Relaxed point defects in AgHg2BS4 (Pmn21)

Each is one defect in a periodic cell, named by the atoms that it adds and removes. Nearby atoms may have rearranged, and its site needn't be the most stable one. Unless it was free, the lattice is the bulk crystal's, which may come from another functional.

P in place of one S atom (Ag8B8Hg16PS31, charge -1), loosely relaxed in r2SCAN:
64
Lattice="7.7957 6.6207 -6.4556 7.7957 -6.6207 -6.4556 -7.7957 6.6207 -6.4556" pbc="T T T"
B 7.789 5.317 -16.153
Ag 3.863 5.703 -16.091
S 9.402 4.422 -15.595
S 6.139 4.482 -15.594
S 3.898 7.957 -14.875
Hg 5.807 4.646 -13.112
Hg 9.806 4.686 -13.142
Hg 1.991 11.29 -13.112
Hg 2.016 4.52 -13.032
Ag 0.022 0.916 -12.856
Ag 7.787 0.93 -12.878
B 3.89 1.24 -12.911
B 11.71 1.249 -12.892
Ag 0.026 7.625 -12.901
B 3.917 7.872 -12.938
S 10.076 2.14 -12.363
S 2.27 2.06 -12.295
S 5.523 2.117 -12.334
S 2.304 8.752 -12.338
S 3.916 -0.556 -12.199
S 11.654 -0.52 -12.156
S 3.913 6.09 -12.229
S -0.008 5.399 -11.665
S 7.826 -1.296 -11.596
S 7.806 5.331 -11.633
S -0.029 11.892 -11.642
Hg -1.843 1.919 -9.872
Hg 9.658 1.914 -9.907
Hg 1.926 8.47 -9.877
Hg -1.915 8.606 -9.942
Hg 5.757 1.938 -9.837
B 7.785 -1.253 -9.659
Ag 3.867 -1.012 -9.682
Hg 1.714 2.287 -9.672
B -0.011 5.39 -9.716
B 7.806 5.355 -9.684
Ag 3.891 5.684 -9.676
Ag -3.903 5.654 -9.645
S -1.63 4.488 -9.158
P 1.724 4.618 -9.24
S 6.163 -2.145 -9.132
S 9.418 -2.122 -9.089
S 6.17 4.496 -9.139
S 9.425 4.466 -9.13
S 0.027 0.465 -8.957
S 7.758 0.54 -8.955
S -0.055 7.174 -8.971
S 3.821 1.187 -8.401
S -3.873 7.886 -8.397
S 3.947 7.951 -8.386
Hg 1.899 4.714 -6.824
Hg 5.812 -1.968 -6.656
Hg -1.931 4.685 -6.672
Hg 5.704 4.725 -6.691
B 3.899 1.228 -6.465
Ag 0.072 0.961 -6.423
S 5.526 2.137 -5.952
S 5.544 -4.496 -5.882
S -2.242 2.125 -5.926
S 2.304 2.138 -5.875
S 3.906 -0.549 -5.711
Hg -1.85 1.93 -3.463
Hg 1.94 1.967 -3.415
S 0.025 0.516 -2.489

P in place of one S atom (Ag8B8Hg16PS31, charge +1), loosely relaxed in r2SCAN:
64
Lattice="7.7957 6.6207 -6.4556 7.7957 -6.6207 -6.4556 -7.7957 6.6207 -6.4556" pbc="T T T"
S 7.797 5.362 -18.086
Hg 5.912 8.205 -16.431
B 7.806 5.354 -16.134
Ag 3.831 5.806 -16.076
S 9.405 4.448 -15.576
S 6.126 4.551 -15.599
S 3.902 8.078 -14.843
Hg 1.995 4.6 -13.066
Hg 5.843 4.61 -13.115
Hg 9.727 4.65 -13.108
Hg 1.927 11.232 -13.144
Ag 7.776 0.823 -12.9
Ag -0.001 0.961 -12.906
B 3.909 1.254 -12.939
B 11.71 1.275 -12.92
Ag 0.061 7.635 -12.896
B 3.922 7.877 -12.912
S 2.278 2.106 -12.351
S 5.544 2.095 -12.361
S 10.056 2.114 -12.389
S 2.312 8.759 -12.331
S 3.83 -0.535 -12.222
S 11.735 -0.511 -12.18
S 3.906 6.075 -12.232
S -0.035 5.399 -11.682
S 7.867 -1.359 -11.577
S 7.77 5.393 -11.634
Hg 9.656 1.787 -9.97
Hg 5.826 1.886 -9.895
Hg 1.994 2.146 -9.86
Hg 1.882 8.565 -9.886
Hg -1.957 8.717 -9.931
B -0.007 5.555 -9.816
Ag 4.339 5.961 -9.787
B 7.792 -1.256 -9.66
Ag 3.861 -1.05 -9.697
B 7.783 5.334 -9.685
S 6.165 -2.144 -9.111
S 9.436 -2.108 -9.085
S 6.177 4.441 -9.113
S 9.351 4.376 -9.142
S 0.091 0.495 -8.953
S -0.069 7.243 -8.999
S 7.766 0.52 -8.935
P 1.074 4.253 -8.909
S -1.071 4.231 -8.841
S 3.868 1.167 -8.418
S -3.879 7.935 -8.417
S 3.904 7.968 -8.403
Hg 2.115 4.968 -6.858
Hg 5.73 -1.901 -6.664
Hg 5.836 4.598 -6.623
B 3.876 1.254 -6.467
Ag 0.125 1.012 -6.439
Hg -2.059 4.634 -6.356
S 5.52 -4.458 -5.891
S -2.214 2.091 -5.899
S 5.54 2.095 -5.944
S 2.322 2.231 -5.944
S 3.851 -0.528 -5.716
Hg 1.876 2.056 -3.494
Hg -1.8 1.993 -3.406
Ag 3.386 -0.691 -3.276
S 0.047 0.507 -2.492

P in place of one S atom (Ag8B8Hg16PS31, charge +3), loosely relaxed in r2SCAN:
64
Lattice="7.7957 6.6207 -6.4556 7.7957 -6.6207 -6.4556 -7.7957 6.6207 -6.4556" pbc="T T T"
S 7.778 5.272 -18.035
B 8.072 5.302 -16.184
S 9.57 4.414 -15.559
P 7.417 6.912 -15.297
S 6.323 5.188 -15.241
S 3.95 7.916 -14.837
Hg 1.775 4.518 -13.197
Hg 9.757 4.573 -13.059
Hg 1.896 11.305 -13.145
Ag 7.877 0.964 -12.894
B 11.72 1.225 -12.891
B 3.903 1.255 -12.948
Ag 0.058 7.632 -12.887
B 3.867 7.879 -12.908
Ag 0.044 0.874 -12.847
Hg 5.479 4.509 -12.454
S 3.885 -0.547 -12.327
S 2.258 2.08 -12.321
S 5.559 2.056 -12.318
S 10.101 2.096 -12.322
S 2.285 8.802 -12.337
S 3.659 6.109 -12.189
S 11.742 -0.548 -12.111
S 7.758 5.376 -11.656
S 7.709 -1.25 -11.63
S -0.027 5.402 -11.629
Hg -1.976 8.231 -10.126
Ag 3.972 -1.108 -9.871
Hg -1.841 2.153 -9.889
Hg 2.314 2.472 -9.884
Hg 1.926 8.507 -9.875
Hg 5.869 1.677 -9.838
Hg 9.724 2.008 -9.835
B 7.798 -1.285 -9.691
B 7.828 5.341 -9.707
B -0.032 5.411 -9.69
Ag 4.133 5.636 -9.723
Ag 11.409 -0.844 -9.623
S 9.38 -2.237 -9.196
S 9.491 4.53 -9.171
S 6.168 -2.129 -9.101
S 6.264 4.345 -9.143
S -1.691 4.591 -9.149
S 1.611 4.674 -9.022
S 7.861 0.492 -8.932
S -0.041 7.198 -8.947
S 3.777 1.065 -8.469
S 3.917 7.796 -8.378
S -3.889 8.224 -8.403
Hg 5.694 4.717 -6.774
Hg -2.021 4.557 -6.665
Hg 5.76 -1.964 -6.62
Ag -0.026 1.017 -6.501
B 3.836 1.221 -6.528
Hg 1.945 4.755 -6.511
S 2.216 2.128 -5.999
S 5.453 2.139 -6.026
S 5.57 -4.512 -5.928
S -2.274 2.07 -5.872
S 3.848 -0.536 -5.747
Hg 1.836 1.776 -3.543
Hg -1.882 2.009 -3.353
Ag 3.816 -0.664 -3.199
S -0.022 0.482 -2.471

P in place of one S atom (Ag8B8Hg16PS31, atomic moments summing to 0.7 μB), loosely relaxed in r2SCAN:
64
Lattice="7.7957 6.6207 -6.4556 7.7957 -6.6207 -6.4556 -7.7957 6.6207 -6.4556" pbc="T T T"
B 7.81 5.363 -16.146
Ag 3.855 5.711 -16.049
S 6.156 4.535 -15.58
S 9.416 4.464 -15.574
S 3.879 7.969 -14.855
Hg 1.941 4.511 -13.098
Hg 5.817 4.617 -13.091
Hg 9.791 4.678 -13.105
Hg 1.992 11.29 -13.14
Ag -0.011 0.891 -12.879
Ag 7.782 0.876 -12.888
B 3.895 1.234 -12.92
B 11.697 1.249 -12.894
Ag 0.018 7.643 -12.91
B 3.89 7.862 -12.913
S 10.059 2.123 -12.369
S 2.256 2.054 -12.335
S 5.528 2.104 -12.348
S 2.283 8.757 -12.335
S 3.909 -0.558 -12.203
S 3.863 6.049 -12.237
S 11.703 -0.511 -12.12
S -0.017 5.413 -11.671
S 7.788 5.371 -11.637
S -0.006 11.899 -11.634
Hg -1.883 1.844 -9.901
Hg 9.636 1.896 -9.914
Hg 5.812 1.953 -9.852
Hg 1.882 8.562 -9.872
Hg -1.955 8.664 -9.926
Hg 1.906 2.238 -9.772
B 7.781 -1.278 -9.688
Ag 3.892 -1.039 -9.694
B -0.039 5.439 -9.732
B 7.796 5.365 -9.691
Ag 3.811 5.684 -9.726
Ag -3.88 5.654 -9.629
S -1.594 4.457 -9.15
S 9.412 4.462 -9.15
P 1.626 4.581 -9.151
S 6.16 -2.167 -9.128
S 9.418 -2.143 -9.132
S 6.147 4.504 -9.145
S 0.061 0.534 -8.985
S 7.757 0.508 -8.963
S -0.077 7.207 -8.977
S 3.865 1.162 -8.41
S -3.9 7.889 -8.407
S 3.907 7.864 -8.393
Hg 2.014 4.834 -6.774
Hg 5.781 -1.942 -6.66
Hg -1.983 4.667 -6.683
Hg 5.76 4.698 -6.676
Ag 0.065 0.981 -6.458
B 3.89 1.25 -6.466
S 5.526 -4.483 -5.9
S -2.267 2.1 -5.909
S 5.524 2.143 -5.945
S 2.295 2.177 -5.923
S 3.891 -0.527 -5.702
S 0.015 5.267 -5.169
Hg 1.916 1.946 -3.471
Hg -1.878 1.923 -3.45
S 0.02 0.522 -2.494

P in place of one S atom (Ag8B8Hg16PS31, charge +2, atomic moments summing to 0.7 μB), loosely relaxed in r2SCAN:
64
Lattice="7.7957 6.6207 -6.4556 7.7957 -6.6207 -6.4556 -7.7957 6.6207 -6.4556" pbc="T T T"
S 7.748 5.327 -18.088
B 7.53 5.289 -16.217
S 6.034 4.388 -15.578
S 9.27 5.144 -15.305
S 3.995 7.714 -14.923
Hg 5.868 4.547 -13.067
Hg 2.012 4.765 -13.103
Hg 1.99 11.267 -13.146
B 11.694 1.246 -12.955
B 3.958 7.855 -12.974
Ag 7.727 0.899 -12.913
B 3.864 1.245 -12.903
Ag 0.012 1.01 -12.778
Hg 9.976 4.474 -12.606
S 2.301 8.711 -12.473
S 2.275 2.196 -12.389
S 11.71 -0.544 -12.295
S 10.023 2.03 -12.339
S 5.519 2.07 -12.335
S 3.972 6.089 -12.213
S 3.792 -0.525 -12.121
S -0.034 5.235 -11.617
S 7.812 5.434 -11.638
Hg 2 8.192 -10.101
Hg 1.671 2.041 -9.935
Hg -2.316 2.434 -9.943
Hg -1.945 8.499 -9.902
Ag 11.634 -1.11 -9.824
Hg 9.699 1.818 -9.815
Hg 5.82 1.97 -9.841
B 7.809 -1.278 -9.707
B 7.79 5.344 -9.693
B 0.035 5.381 -9.688
Ag 3.995 5.871 -9.664
Ag 4.196 -0.768 -9.624
Ag -3.934 5.594 -9.634
S 6.214 -2.223 -9.219
S 1.694 4.542 -9.186
S 6.142 4.497 -9.169
S 9.424 -2.136 -9.107
S 9.4 4.406 -9.146
S 7.748 0.502 -8.967
S -1.573 4.597 -8.969
S 0.023 7.172 -8.975
P 0.319 0.263 -8.808
S 3.802 1.365 -8.384
S -3.911 7.816 -8.386
S 3.914 8.152 -8.422
Hg 5.811 -1.928 -6.807
Hg 2.055 4.575 -6.721
Hg 5.834 4.611 -6.695
Ag 7.726 0.808 -6.452
Ag -0.003 1.062 -6.504
B 3.904 1.26 -6.465
Hg -2.007 4.811 -6.46
S -2.247 2.169 -5.97
S 5.514 -4.478 -5.919
S 2.276 2.107 -5.85
S 5.536 2.116 -5.909
S 4 -0.521 -5.716
S 0.097 5.315 -5.186
Hg -1.789 1.771 -3.549
Hg 1.897 1.971 -3.357
S 0.027 0.477 -2.428

Na in place of one Hg atom (Ag8B8Hg15NaS32, charge -1), loosely relaxed in r2SCAN:
64
Lattice="7.7957 6.6207 -6.4556 7.7957 -6.6207 -6.4556 -7.7957 6.6207 -6.4556" pbc="T T T"
S 7.748 5.336 -18.069
B 7.74 5.344 -16.104
Ag 3.889 5.716 -16.094
S 6.12 4.451 -15.575
S 9.391 4.461 -15.59
S 3.905 7.964 -14.86
Hg 2.056 4.552 -13.092
Hg 5.805 4.658 -13.09
Hg 9.829 4.706 -13.15
Hg 1.951 11.294 -13.094
B 3.862 1.267 -12.976
Ag 0.033 0.967 -12.861
Ag 7.789 0.965 -12.874
B 11.696 1.258 -12.902
Ag 0.026 7.576 -12.923
B 3.897 7.888 -12.92
S 2.269 2.122 -12.409
S 5.509 2.121 -12.367
S 10.07 2.146 -12.356
S 2.274 8.759 -12.338
S 3.868 -0.52 -12.199
S 11.681 -0.527 -12.178
S 3.899 6.105 -12.199
S 7.771 -1.281 -11.638
S 7.814 5.328 -11.635
S 0.05 5.371 -11.628
Hg -1.795 1.851 -9.889
Hg 5.73 1.888 -9.87
Hg 9.681 1.927 -9.894
Na 1.837 2.043 -9.854
Hg 1.907 8.545 -9.865
Hg -1.901 8.593 -9.923
B 7.784 -1.246 -9.692
Ag 3.886 -0.912 -9.663
B 0.025 5.396 -9.669
B 7.783 5.359 -9.69
Ag -3.889 5.553 -9.657
Ag 3.876 5.706 -9.664
S 6.15 4.484 -9.158
S 6.158 -2.126 -9.129
S 9.417 -2.107 -9.14
S -1.592 4.461 -9.143
S 1.638 4.543 -9.13
S 9.398 4.468 -9.115
S 7.762 0.541 -8.984
S 0.002 0.462 -8.906
S -0.028 7.178 -8.948
S -3.861 7.808 -8.455
S 3.811 1.273 -8.372
S 3.923 7.938 -8.39
Hg -2.032 4.695 -6.693
Hg 1.961 4.666 -6.67
Hg 5.779 4.686 -6.694
Hg 5.863 -1.947 -6.64
B 3.94 1.236 -6.472
Ag 0.018 0.956 -6.416
S 5.526 -4.485 -5.876
S -2.269 2.148 -5.902
S 2.302 2.128 -5.879
S 5.559 2.128 -5.931
S 3.928 -0.543 -5.715
Hg -1.86 1.948 -3.442
Hg 1.941 1.976 -3.399
S 0.011 0.518 -2.493

Na in place of one Hg atom (Ag8B8Hg15NaS32, charge +1), loosely relaxed in r2SCAN:
64
Lattice="7.7957 6.6207 -6.4556 7.7957 -6.6207 -6.4556 -7.7957 6.6207 -6.4556" pbc="T T T"
S 7.726 5.311 -18.082
B 7.746 4.738 -16.32
S 9.397 4.468 -15.631
S 6.143 4.498 -15.535
S 3.993 7.701 -14.907
Hg 1.951 11.343 -13.179
Hg 1.901 4.402 -13.055
Hg 9.582 4.563 -13.12
Ag 0.175 7.416 -12.967
B 3.935 7.816 -12.956
B 3.905 1.297 -12.87
B 11.73 1.257 -12.928
Hg 5.805 4.511 -12.943
Ag 7.901 0.784 -12.842
Ag 0.188 1.189 -12.843
S 2.32 8.744 -12.448
S 11.719 -0.564 -12.301
S 5.633 2.034 -12.338
S 10.101 2.108 -12.317
S 3.842 -0.519 -12.168
S 3.852 6.03 -12.238
S 2.4 2.151 -12.065
S 7.769 5.603 -11.652
S -0.109 5.296 -11.592
Na 1.726 0.507 -10.069
Hg 1.952 8.202 -10.08
Hg -2.03 8.39 -9.891
Ag 11.636 -1.119 -9.816
Hg 5.755 1.942 -9.82
Hg 9.77 1.866 -9.834
Hg -2.12 2.345 -9.832
Ag 4.338 6.058 -9.796
B 7.836 -1.275 -9.67
B -0.293 5.339 -9.667
B 7.806 5.385 -9.699
Ag 4.375 -0.683 -9.647
S 6.192 4.477 -9.161
S 9.428 4.487 -9.184
S 9.438 -2.154 -9.096
S 1.108 4.064 -9.062
S -2.014 4.834 -9.102
S 6.247 -2.17 -9.041
S 7.795 0.526 -9.013
S 0.045 7.088 -8.927
S 0.229 2.224 -8.72
S 3.736 1.435 -8.391
S 3.912 8.084 -8.401
S -3.967 8.16 -8.329
Hg 2.04 4.851 -6.894
Hg 5.768 4.427 -6.666
Hg 5.678 -1.988 -6.563
Hg -2.016 4.658 -6.573
B 3.978 1.256 -6.501
Ag 0.309 1.345 -6.236
S -2.249 2.1 -5.953
S 5.574 -4.546 -5.866
S 5.71 1.966 -5.93
S 3.77 -0.538 -5.831
S 2.593 2.385 -5.76
S 0.03 5.168 -5.156
Hg 1.739 1.919 -3.47
Hg -1.835 2.048 -3.493
Ag 3.583 -0.568 -3.319
S -0.037 0.513 -2.407

Na in place of one Hg atom (Ag8B8Hg15NaS32, charge +3, atomic moments summing to 1.4 μB), loosely relaxed in r2SCAN:
64
Lattice="7.7957 6.6207 -6.4556 7.7957 -6.6207 -6.4556 -7.7957 6.6207 -6.4556" pbc="T T T"
B 7.857 5.062 -16.351
Ag 3.96 5.439 -16.15
S 6.244 4.324 -15.646
S 9.533 4.436 -15.65
S 4.145 7.756 -14.993
Hg 2.071 11.388 -13.28
Hg 5.943 4.549 -13.196
Hg 1.918 5.1 -13.226
B 4.473 1.04 -13.094
Hg 9.792 4.521 -13.146
Ag 7.899 0.98 -12.982
B 11.76 1.286 -12.981
B 4.031 7.845 -13.041
Ag 0.071 7.487 -12.939
S 2.407 8.735 -12.562
S 10.13 2.09 -12.351
S 4.039 6.049 -12.315
S 3.898 -0.462 -12.228
S 11.824 -0.482 -12.165
S 5.678 2.076 -12.217
S 0.03 11.35 -11.762
S 7.895 -1.246 -11.686
S 7.84 5.336 -11.679
S -0.025 5.26 -11.636
S 0.695 1.479 -10.835
Hg -2.344 2.7 -10.096
Hg -1.826 8.481 -10.127
Hg 2.048 8.581 -10.13
Hg 9.853 1.947 -9.804
Ag 4.112 5.612 -9.815
B 7.88 -1.234 -9.747
Ag 3.841 -0.791 -9.659
B 7.832 5.27 -9.729
B 0.091 5.539 -9.703
Hg 5.69 1.664 -9.649
S -0.074 0.311 -9.416
S 9.54 4.51 -9.255
S 6.196 -2.038 -9.233
S 6.234 4.324 -9.235
S 1.705 4.668 -9.242
S 9.445 -2.188 -9.134
S 7.883 0.546 -9.021
S -1.601 4.797 -9
S 0.091 7.334 -9.044
S 3.902 7.79 -8.462
S 3.564 1.36 -8.395
S -3.801 8.195 -8.303
Na 0.999 2.428 -8.201
Hg 2.102 5.107 -6.879
Hg 5.753 -1.718 -6.818
Hg 5.654 4.595 -6.832
B 3.85 1.237 -6.501
Hg -1.949 4.562 -6.455
Ag 7.496 -6.146 -6.411
S 5.535 2.063 -6.07
S 5.552 -4.397 -6.048
S -2.174 2.105 -5.902
S 3.838 -0.541 -5.752
Ag 0.13 1.12 -5.802
S 2.382 2.29 -5.773
Hg 1.783 1.794 -3.365
Hg -1.972 2.091 -3.319
Ag 3.893 -0.578 -3.233
S -0.082 0.416 -2.446

Na in place of one Hg atom (Ag8B8Hg15NaS32, charge +2, atomic moments summing to 0.7 μB), loosely relaxed in r2SCAN:
64
Lattice="7.7957 6.6207 -6.4556 7.7957 -6.6207 -6.4556 -7.7957 6.6207 -6.4556" pbc="T T T"
B 7.852 5.08 -16.368
Ag 3.957 5.397 -16.123
S 9.52 4.441 -15.65
S 6.254 4.342 -15.631
S 4.101 7.729 -14.965
Hg 1.964 11.441 -13.261
Hg 9.807 4.545 -13.166
Hg 5.939 4.554 -13.184
Hg 1.877 5.106 -13.192
B 4.477 1.051 -13.103
B 11.765 1.293 -12.956
B 4.009 7.827 -13.018
Ag 7.896 0.962 -12.945
Ag 0.08 7.557 -12.922
S 2.413 8.741 -12.516
S 3.884 -0.461 -12.253
S 10.136 2.111 -12.34
S 4.025 6.031 -12.289
S 5.679 2.072 -12.203
S 11.818 -0.478 -12.136
S -0.016 11.251 -11.752
S 7.85 5.338 -11.695
S -0.064 5.316 -11.627
S 0.914 1.383 -10.916
Hg -1.77 8.486 -10.189
Hg 2.043 8.599 -10.069
Hg -2.348 2.637 -10.033
Hg 9.826 1.99 -9.802
Ag 4.174 5.556 -9.78
B 7.887 -1.242 -9.734
Ag 3.798 -0.776 -9.689
B 7.856 5.276 -9.747
B 0.1 5.541 -9.697
Ag -3.825 6.077 -9.682
Hg 5.664 1.571 -9.645
S -0.076 0.347 -9.537
S 9.581 4.546 -9.26
S 6.185 -2.027 -9.23
S 6.305 4.274 -9.243
S 1.726 4.692 -9.236
S 9.443 -2.201 -9.103
S 7.888 0.54 -9.018
S -1.574 4.75 -8.981
S 0.065 7.324 -9.014
S 3.535 1.406 -8.401
S 3.912 7.772 -8.438
Na 0.932 2.44 -8.27
S -3.789 8.225 -8.304
Hg 5.631 4.69 -6.902
Hg 2.081 5.118 -6.861
Hg 5.703 -1.787 -6.803
Ag 7.585 -6.136 -6.474
B 3.847 1.247 -6.518
Hg -1.995 4.556 -6.429
S 5.506 2.109 -6.1
S 5.577 -4.419 -6.004
S -2.177 2.083 -5.903
S 3.835 -0.525 -5.752
Ag 0.125 1.117 -5.826
S 2.357 2.288 -5.803
S 0.09 5.331 -5.216
Hg 1.805 1.796 -3.395
Hg -2.001 2.114 -3.328
S -0.074 0.428 -2.491

As in place of one S atom (Ag8AsB8Hg16S31, charge -1), loosely relaxed in r2SCAN:
64
Lattice="7.7957 6.6207 -6.4556 7.7957 -6.6207 -6.4556 -7.7957 6.6207 -6.4556" pbc="T T T"
B 7.778 5.303 -16.153
Ag 3.841 5.719 -16.081
S 9.38 4.398 -15.594
S 6.118 4.489 -15.593
S 3.89 7.981 -14.88
Hg 9.81 4.693 -13.152
Hg 5.811 4.639 -13.104
Hg 1.992 11.3 -13.105
Hg 1.985 4.48 -12.99
Ag 0.014 0.907 -12.853
Ag 7.802 0.935 -12.881
B 3.891 1.234 -12.921
B 11.712 1.261 -12.881
Ag 0.028 7.679 -12.915
B 3.919 7.875 -12.948
S 2.269 2.036 -12.299
S 5.525 2.112 -12.339
S 10.08 2.148 -12.35
S 3.906 6.089 -12.255
S 2.311 8.758 -12.337
S 3.924 -0.559 -12.197
S 11.671 -0.503 -12.146
S -0.046 5.444 -11.694
S 7.826 -1.29 -11.595
S 7.811 5.322 -11.626
S -0.031 11.88 -11.639
Hg -1.934 8.647 -9.951
Hg -1.849 1.903 -9.874
Hg 9.626 1.891 -9.906
Hg 1.916 8.428 -9.886
Hg 5.712 1.923 -9.846
B -0.067 5.435 -9.752
B 7.776 -1.26 -9.659
Ag 3.859 -1.063 -9.682
B 7.831 5.349 -9.677
Ag 4.09 5.82 -9.703
Hg 1.678 2.221 -9.636
Ag -3.902 5.628 -9.644
As 1.809 4.691 -9.285
S -1.629 4.483 -9.16
S 6.165 -2.17 -9.146
S 9.414 -2.112 -9.069
S 6.21 4.473 -9.125
S 9.442 4.455 -9.124
S 7.732 0.532 -8.956
S -0.09 7.195 -8.975
S -0.004 0.441 -8.937
S 3.815 1.139 -8.391
S -3.869 7.863 -8.404
S 3.947 8.03 -8.371
Hg 1.91 4.685 -6.783
Hg 5.788 -1.979 -6.684
Hg -1.918 4.694 -6.678
Hg 5.696 4.742 -6.694
B 3.899 1.216 -6.459
Ag 0.068 0.957 -6.406
S 5.515 2.147 -5.959
S 5.553 -4.488 -5.879
S -2.241 2.129 -5.938
S 2.299 2.119 -5.864
S 3.907 -0.559 -5.704
Hg -1.825 1.888 -3.489
Hg 1.957 2.002 -3.391
S 0.043 0.51 -2.483

As in place of one S atom (Ag8AsB8Hg16S31, charge +1), loosely relaxed in r2SCAN:
64
Lattice="7.7957 6.6207 -6.4556 7.7957 -6.6207 -6.4556 -7.7957 6.6207 -6.4556" pbc="T T T"
S 7.795 5.341 -18.073
B 7.796 5.349 -16.125
Ag 3.826 5.814 -16.034
S 9.399 4.452 -15.561
S 6.115 4.56 -15.58
S 3.903 8.101 -14.837
Hg 1.976 4.591 -13.057
Hg 5.841 4.611 -13.087
Hg 9.743 4.65 -13.094
Hg 1.943 11.241 -13.126
B 3.908 1.239 -12.953
Ag 7.784 0.831 -12.897
B 11.718 1.283 -12.905
Ag 0.052 7.689 -12.907
B 3.918 7.888 -12.907
S 2.27 2.079 -12.382
S 5.536 2.094 -12.367
S 10.059 2.113 -12.378
S 2.307 8.766 -12.324
S 3.873 -0.553 -12.233
S 3.89 6.079 -12.234
S 11.775 -0.482 -12.131
S -0.048 5.449 -11.704
S 7.776 5.385 -11.623
Hg -1.897 1.632 -9.974
Hg 9.664 1.781 -9.963
Hg 1.993 1.941 -9.899
Hg 5.845 1.883 -9.903
Hg 1.895 8.57 -9.875
Hg -1.972 8.758 -9.935
B -0.032 5.608 -9.839
Ag 4.268 5.934 -9.775
B 7.794 -1.263 -9.664
Ag 3.86 -1.055 -9.71
B 7.77 5.33 -9.676
S 6.166 -2.144 -9.118
S 9.436 -2.118 -9.087
S 6.156 4.439 -9.116
S 9.331 4.365 -9.12
As 1.309 4.301 -9.003
S -0.088 7.275 -9.003
S 0.055 0.492 -8.937
S 7.771 0.512 -8.934
S -1.031 4.243 -8.916
S 3.902 1.15 -8.399
S -3.868 7.894 -8.429
S 3.904 7.956 -8.391
Hg 5.736 -1.892 -6.682
Hg 2.11 4.933 -6.715
Hg 5.814 4.615 -6.634
Hg -2.028 4.679 -6.569
B 3.876 1.241 -6.451
Ag 7.761 -5.683 -6.443
Ag 0.079 1.021 -6.417
S 5.523 -4.43 -5.889
S -2.234 2.125 -5.901
S 5.53 2.107 -5.944
S 2.309 2.197 -5.92
S 3.867 -0.539 -5.695
S 0.04 5.26 -5.128
Hg 1.874 2.03 -3.461
Hg -1.818 1.999 -3.421
Ag 3.422 -0.764 -3.253
S 0.024 0.5 -2.484

As in place of one S atom (Ag8AsB8Hg16S31, charge +3), relaxed in r2SCAN:
64
Lattice="7.7957 6.6207 -6.4556 7.7957 -6.6207 -6.4556 -7.7957 6.6207 -6.4556" pbc="T T T"
B 7.774 4.894 -16.616
S 6.249 5.025 -15.591
S 9.274 5.116 -15.566
S 4.137 8.004 -14.929
As 7.718 6.663 -14.755
Hg 2.212 11.311 -13.312
Hg 1.834 4.455 -13.09
B 3.972 7.894 -12.997
Ag 7.799 0.748 -12.942
B 3.878 1.238 -12.911
B 11.713 1.253 -12.924
Ag -0.006 0.957 -12.798
Hg 10.01 4.434 -12.575
Hg 5.552 4.435 -12.544
S 2.323 8.779 -12.495
S 5.58 2.002 -12.359
S 10.01 2.002 -12.358
S 3.798 6.108 -12.297
S 3.915 -0.539 -12.198
S 11.686 -0.526 -12.22
S 2.265 2.072 -12.249
S 0.01 11.64 -11.925
S -0.004 5.521 -11.694
S 7.789 5.385 -11.639
Hg -2.072 8.272 -10.081
Hg 2.028 8.269 -10.113
Hg 9.805 1.831 -9.818
Hg 5.836 1.869 -9.816
Hg -1.434 2.068 -9.762
B 7.808 -1.272 -9.69
Ag 4.189 -0.765 -9.679
Ag 11.503 -0.804 -9.688
Hg 1.478 2.079 -9.73
B 7.798 5.323 -9.708
B -0.006 5.465 -9.745
Ag 4.043 5.913 -9.75
S 6.143 4.446 -9.225
S 9.44 4.426 -9.232
S -1.638 4.617 -9.214
S 1.637 4.634 -9.224
S 6.197 -2.157 -9.132
S 9.438 -2.133 -9.129
S 7.807 0.524 -9.004
S -0.008 7.261 -9.013
S 3.683 1.388 -8.477
S -3.947 8.044 -8.391
S 3.914 8.096 -8.401
Hg 5.629 4.699 -6.832
Hg -1.941 4.776 -6.757
Hg 1.975 4.782 -6.779
Hg 5.925 -2.119 -6.645
Ag 7.769 1.099 -6.528
B 3.811 1.276 -6.542
Ag -0.01 1.212 -5.976
S 5.452 2.165 -6.013
S -2.291 2.227 -5.884
S 2.268 2.223 -5.904
S 5.527 -4.524 -5.81
S 3.968 -0.51 -5.841
S 0.018 5.199 -5.178
Hg -1.802 1.918 -3.427
Hg 1.797 1.967 -3.436
Ag 3.778 -0.769 -3.285
S 0.012 0.456 -2.424

As in place of one S atom (Ag8AsB8Hg16S31, atomic moments summing to 0.7 μB), loosely relaxed in r2SCAN:
64
Lattice="7.7957 6.6207 -6.4556 7.7957 -6.6207 -6.4556 -7.7957 6.6207 -6.4556" pbc="T T T"
B 7.806 5.357 -16.137
Ag 3.839 5.722 -16.025
S 9.404 4.449 -15.562
S 6.145 4.546 -15.572
S 3.887 7.991 -14.853
Hg 1.924 4.51 -13.064
Hg 5.82 4.624 -13.082
Hg 9.801 4.684 -13.104
Hg 2.008 11.3 -13.133
Ag -0.028 0.875 -12.873
Ag 7.797 0.892 -12.883
B 3.899 1.23 -12.925
B 11.706 1.258 -12.879
Ag 0.017 7.681 -12.908
B 3.896 7.87 -12.916
S 2.253 2.04 -12.354
S 10.067 2.128 -12.354
S 5.526 2.109 -12.348
S 2.291 8.763 -12.331
S 3.922 -0.558 -12.196
S 3.86 6.055 -12.248
S 11.731 -0.493 -12.097
S -0.045 5.445 -11.681
S 7.796 5.356 -11.625
S 0.003 11.888 -11.624
Hg -1.873 1.841 -9.903
Hg 5.806 1.939 -9.861
Hg 9.631 1.876 -9.909
Hg 1.87 8.538 -9.879
Hg -1.961 8.697 -9.924
Hg 1.927 2.125 -9.798
B -0.08 5.47 -9.75
B 7.778 -1.279 -9.68
Ag 3.874 -1.063 -9.69
B 7.811 5.356 -9.681
Ag 3.989 5.784 -9.746
Ag -3.889 5.62 -9.621
As 1.703 4.571 -9.175
S 6.159 -2.177 -9.138
S 9.416 -2.14 -9.111
S 9.42 4.448 -9.138
S -1.594 4.461 -9.148
S 6.176 4.482 -9.125
S 0.053 0.521 -8.967
S 7.751 0.505 -8.951
S -0.097 7.221 -8.976
S 3.883 1.135 -8.396
S -3.888 7.865 -8.409
S 3.903 7.913 -8.377
Hg 5.767 -1.941 -6.681
Hg -1.955 4.667 -6.676
Hg 5.762 4.716 -6.67
Hg 2.041 4.794 -6.707
B 3.892 1.243 -6.454
Ag 0.056 0.967 -6.442
S 5.536 -4.469 -5.894
S -2.262 2.105 -5.906
S 2.287 2.155 -5.911
S 5.515 2.155 -5.942
S 3.896 -0.53 -5.687
S 0.022 5.286 -5.159
Hg -1.863 1.904 -3.451
Hg 1.934 1.959 -3.448
S 0.029 0.514 -2.487
